Relaxed surfaces of Mo3OsPt2 (Pmma)

Miller indices refer to the conventional cell with roughly a = 4.5 Å, b = 8.3 Å, c = 4.9 Å. A slab's termination, or an adsorbate's site, needn't be the most stable one. Unless it was free, the lattice is the bulk crystal's, which may come from another functional.

A (001) slab (12 Mo, 4 Os and 8 Pt atoms), relaxed in RPBE:
24
Lattice="4.5049 0 0 0 8.3644 0 0 0 22.7645" pbc="T T F"
Pt 3.379 1.389 7.386
Pt 3.379 6.976 7.386
Os 3.379 4.182 7.483
Mo 1.126 0 8.048
Mo 1.126 2.89 8.108
Mo 1.126 5.475 8.108
Mo 3.379 0 9.717
Mo 3.379 2.847 9.747
Mo 3.379 5.518 9.747
Pt 1.126 1.376 10.544
Os 1.126 4.182 10.488
Pt 1.126 6.989 10.544
Pt 3.379 1.376 12.22
Pt 3.379 6.989 12.22
Os 3.379 4.182 12.276
Mo 1.126 0 13.047
Mo 1.126 2.847 13.018
Mo 1.126 5.518 13.018
Mo 3.379 0 14.716
Mo 3.379 2.89 14.656
Mo 3.379 5.475 14.656
Os 1.126 4.182 15.281
Pt 1.126 1.389 15.378
Pt 1.126 6.976 15.378

A (001) slab with H2O added as an adsorbate (2 H, 24 Mo, 1 O, 8 Os and 16 Pt atoms), relaxed in RPBE with the first 24 atoms held:
51
Lattice="-9.0097 0 0 -4.5049 -8.3644 0 0 0 22.7645" pbc="T T F"
Pt -10.136 -6.976 6.136
Pt -5.631 -6.976 6.136
Pt -5.631 -1.389 6.136
Pt -1.126 -1.389 6.136
Os -10.136 -4.182 6.233
Os -5.631 -4.182 6.233
Mo -7.884 0 6.798
Mo -3.379 0 6.798
Mo -7.884 -5.475 6.858
Mo -3.379 -5.475 6.858
Mo -7.884 -2.89 6.858
Mo -3.379 -2.89 6.858
Mo -10.136 -5.518 8.497
Mo -5.631 -5.518 8.497
Mo -10.136 -2.847 8.497
Mo -5.631 -2.847 8.497
Mo -5.631 0 8.467
Mo -1.126 0 8.467
Os -7.884 -4.182 9.238
Os -3.379 -4.182 9.238
Pt -12.388 -6.989 9.294
Pt -7.884 -6.989 9.294
Pt -7.884 -1.376 9.294
Pt -3.379 -1.376 9.294
Pt -10.143 -6.988 10.972
Pt -5.629 -6.988 10.972
Os -10.139 -4.182 11.028
Os -5.623 -4.182 11.027
Pt -5.629 -1.376 10.972
Pt -1.133 -1.377 10.972
Mo -7.886 -8.356 11.791
Mo -7.889 -5.522 11.762
Mo -3.385 -5.504 11.78
Mo -3.385 -2.861 11.78
Mo -7.889 -2.842 11.762
Mo -7.886 -0.009 11.791
Mo -10.117 -5.476 13.402
Mo -5.625 -5.475 13.407
Mo -10.117 -2.889 13.402
Mo -5.625 -2.889 13.407
Mo -10.13 -8.364 13.467
Mo -1.12 -0.001 13.467
Os -7.886 -4.182 14.024
Pt -12.38 -6.986 14.12
Pt -7.875 -6.973 14.125
Os -3.394 -4.182 14.076
Pt -7.875 -1.391 14.125
Pt -3.37 -1.379 14.12
O -3.08 -4.182 16.53
H -11.503 -4.953 16.643
H -2.493 -3.412 16.643

A (001) slab with H2O added as an adsorbate (2 H, 24 Mo, 1 O, 8 Os and 16 Pt atoms), relaxed in RPBE with the first 24 atoms held:
51
Lattice="-9.0097 0 0 -4.5049 -8.3644 0 0 0 22.7645" pbc="T T F"
Pt -10.136 -6.976 6.136
Pt -5.631 -6.976 6.136
Pt -5.631 -1.389 6.136
Pt -1.126 -1.389 6.136
Os -10.136 -4.182 6.233
Os -5.631 -4.182 6.233
Mo -7.884 0 6.798
Mo -3.379 0 6.798
Mo -7.884 -5.475 6.858
Mo -3.379 -5.475 6.858
Mo -7.884 -2.89 6.858
Mo -3.379 -2.89 6.858
Mo -10.136 -5.518 8.497
Mo -5.631 -5.518 8.497
Mo -10.136 -2.847 8.497
Mo -5.631 -2.847 8.497
Mo -5.631 0 8.467
Mo -1.126 0 8.467
Os -7.884 -4.182 9.238
Os -3.379 -4.182 9.238
Pt -12.388 -6.989 9.294
Pt -7.884 -6.989 9.294
Pt -7.884 -1.376 9.294
Pt -3.379 -1.376 9.294
Pt -10.136 -6.988 10.971
Pt -5.631 -6.996 10.983
Os -10.136 -4.177 11.023
Os -5.631 -4.19 11.024
Pt -5.631 -1.377 10.969
Pt -1.126 -1.369 10.985
Mo -7.883 -5.516 11.759
Mo -3.379 -5.515 11.758
Mo -7.883 -2.852 11.754
Mo -3.38 -2.852 11.755
Mo -7.889 -0.001 11.803
Mo -3.374 -0.001 11.802
Mo -5.63 -5.488 13.398
Mo -10.135 -5.441 13.399
Mo -10.136 -2.87 13.399
Mo -5.631 -2.919 13.4
Mo -5.631 -0.004 13.454
Mo -5.631 -8.356 13.557
Os -7.885 -4.18 14.025
Os -3.377 -4.181 14.025
Pt -12.34 -6.961 14.118
Pt -7.93 -6.961 14.118
Pt -7.832 -1.405 14.119
Pt -3.429 -1.406 14.117
O -5.633 -8.342 16.012
H -1.831 -0.641 16.177
H -0.29 -0.459 16.18

A (001) slab with NH3 added as an adsorbate (3 H, 24 Mo, 1 N, 8 Os and 16 Pt atoms), relaxed in RPBE with the first 24 atoms held:
52
Lattice="-9.0097 0 0 -4.5049 -8.3644 0 0 0 22.7645" pbc="T T F"
Pt -10.136 -6.976 6.136
Pt -5.631 -6.976 6.136
Pt -5.631 -1.389 6.136
Pt -1.126 -1.389 6.136
Os -10.136 -4.182 6.233
Os -5.631 -4.182 6.233
Mo -7.884 0 6.798
Mo -3.379 0 6.798
Mo -7.884 -5.475 6.858
Mo -3.379 -5.475 6.858
Mo -7.884 -2.89 6.858
Mo -3.379 -2.89 6.858
Mo -10.136 -5.518 8.497
Mo -5.631 -5.518 8.497
Mo -10.136 -2.847 8.497
Mo -5.631 -2.847 8.497
Mo -5.631 0 8.467
Mo -1.126 0 8.467
Os -7.884 -4.182 9.238
Os -3.379 -4.182 9.238
Pt -12.388 -6.989 9.294
Pt -7.884 -6.989 9.294
Pt -7.884 -1.376 9.294
Pt -3.379 -1.376 9.294
Pt -10.142 -6.988 10.973
Pt -5.626 -6.988 10.972
Os -10.145 -4.182 11.031
Os -5.626 -4.182 11.029
Pt -5.626 -1.376 10.972
Pt -1.133 -1.376 10.973
Mo -7.884 -8.352 11.79
Mo -7.885 -5.525 11.762
Mo -3.379 -5.501 11.78
Mo -3.379 -2.863 11.78
Mo -7.885 -2.839 11.762
Mo -7.884 -0.012 11.79
Mo -10.133 -5.475 13.406
Mo -5.637 -5.474 13.406
Mo -10.133 -2.89 13.406
Mo -5.637 -2.89 13.406
Mo -10.139 -8.363 13.469
Mo -1.129 -0.001 13.469
Os -7.883 -4.182 14.021
Pt -12.392 -6.992 14.118
Pt -7.885 -6.97 14.126
Os -3.379 -4.182 14.103
Pt -7.885 -1.394 14.126
Pt -3.382 -1.373 14.118
N -3.359 -4.182 16.406
H -2.878 -5.011 16.76
H -4.313 -4.182 16.77
H -2.878 -3.354 16.76

A (001) slab with NH3 added as an adsorbate (3 H, 24 Mo, 1 N, 8 Os and 16 Pt atoms), relaxed in RPBE with the first 24 atoms held:
52
Lattice="-9.0097 0 0 -4.5049 -8.3644 0 0 0 22.7645" pbc="T T F"
Pt -10.136 -6.976 6.136
Pt -5.631 -6.976 6.136
Pt -5.631 -1.389 6.136
Pt -1.126 -1.389 6.136
Os -10.136 -4.182 6.233
Os -5.631 -4.182 6.233
Mo -7.884 0 6.798
Mo -3.379 0 6.798
Mo -7.884 -5.475 6.858
Mo -3.379 -5.475 6.858
Mo -7.884 -2.89 6.858
Mo -3.379 -2.89 6.858
Mo -10.136 -5.518 8.497
Mo -5.631 -5.518 8.497
Mo -10.136 -2.847 8.497
Mo -5.631 -2.847 8.497
Mo -5.631 0 8.467
Mo -1.126 0 8.467
Os -7.884 -4.182 9.238
Os -3.379 -4.182 9.238
Pt -12.388 -6.989 9.294
Pt -7.884 -6.989 9.294
Pt -7.884 -1.376 9.294
Pt -3.379 -1.376 9.294
Pt -10.136 -6.988 10.969
Pt -5.631 -6.997 10.985
Os -10.135 -4.175 11.022
Os -5.631 -4.189 11.022
Pt -5.631 -1.376 10.969
Pt -1.126 -1.368 10.985
Mo -7.883 -5.514 11.756
Mo -3.378 -5.514 11.754
Mo -7.883 -2.85 11.754
Mo -3.378 -2.85 11.756
Mo -7.89 0 11.805
Mo -3.373 0 11.802
Mo -5.629 -5.495 13.397
Mo -10.135 -5.436 13.399
Mo -10.134 -2.869 13.397
Mo -5.63 -2.928 13.399
Mo -5.63 0 13.448
Mo -1.123 0 13.599
Os -7.882 -4.183 14.026
Os -3.377 -4.182 14.026
Pt -12.326 -6.955 14.119
Pt -7.942 -6.956 14.117
Pt -7.821 -1.41 14.119
Pt -3.437 -1.409 14.117
N -1.106 0 15.964
H -6.083 -7.536 16.331
H -1.578 -0.829 16.331
H -0.143 0 16.312
